Relaxed structures: Zr6MnAu

The Mn and Au atoms of Zr6MnAu were arranged in different patterns on the sites that they share. All patterns used one cell of 16 atoms with 4 of these sites, and the atoms and the lattice relaxed.

Zr6MnAu (Fmmm), relaxed in r2SCAN (VASP):
{"group": "Fmmm", "cell": {"a": 6.572, "b": 6.575, "c": 15.27}, "sites": [["Au", "4b", 0, 0, 0.5], ["Mn", "4a", 0, 0, 0], ["Zr", "8i", 0, 0, 0.2464], ["Zr", "16j", 0.25, 0.25, 0.11]]}

Zr6MnAu (Fmmm), relaxed in PBEsol (VASP):
{"group": "Fmmm", "cell": {"a": 6.526, "b": 6.533, "c": 14.878}, "sites": [["Au", "4b", 0, 0, 0.5], ["Mn", "4a", 0, 0, 0], ["Zr", "8i", 0, 0, 0.2471], ["Zr", "16j", 0.25, 0.25, 0.1106]]}

Zr6MnAu (Pmmm), relaxed in r2SCAN (VASP):
{"group": "Pmmm", "cell": {"a": 3.302, "b": 6.656, "c": 7.486}, "sites": [["Au", "1e", 0, 0.5, 0], ["Mn", "1a", 0, 0, 0], ["Zr", "1c", 0, 0, 0.5], ["Zr", "1g", 0, 0.5, 0.5], ["Zr", "4v", 0.5, 0.2342, 0.2178]]}

Zr6MnAu (Pmmm), relaxed in PBEsol (VASP):
{"group": "Pmmm", "cell": {"a": 3.269, "b": 6.632, "c": 7.302}, "sites": [["Au", "1e", 0, 0.5, 0], ["Mn", "1a", 0, 0, 0], ["Zr", "1c", 0, 0, 0.5], ["Zr", "1g", 0, 0.5, 0.5], ["Zr", "4v", 0.5, 0.234, 0.219]]}

Zr6MnAu (Cmmm), relaxed in r2SCAN (VASP):
{"group": "Cmmm", "cell": {"a": 6.707, "b": 14.804, "c": 3.305}, "sites": [["Au", "2b", 0, 0.5, 0], ["Mn", "2a", 0, 0, 0], ["Zr", "4i", 0, 0.2531, 0], ["Zr", "8q", 0.2311, 0.1091, 0.5]]}

Zr6MnAu (Cmmm), relaxed in PBEsol (VASP):
{"group": "Cmmm", "cell": {"a": 6.689, "b": 14.432, "c": 3.269}, "sites": [["Au", "2b", 0, 0.5, 0], ["Mn", "2a", 0, 0, 0], ["Zr", "4i", 0, 0.2548, 0], ["Zr", "8q", 0.2303, 0.1097, 0.5]]}
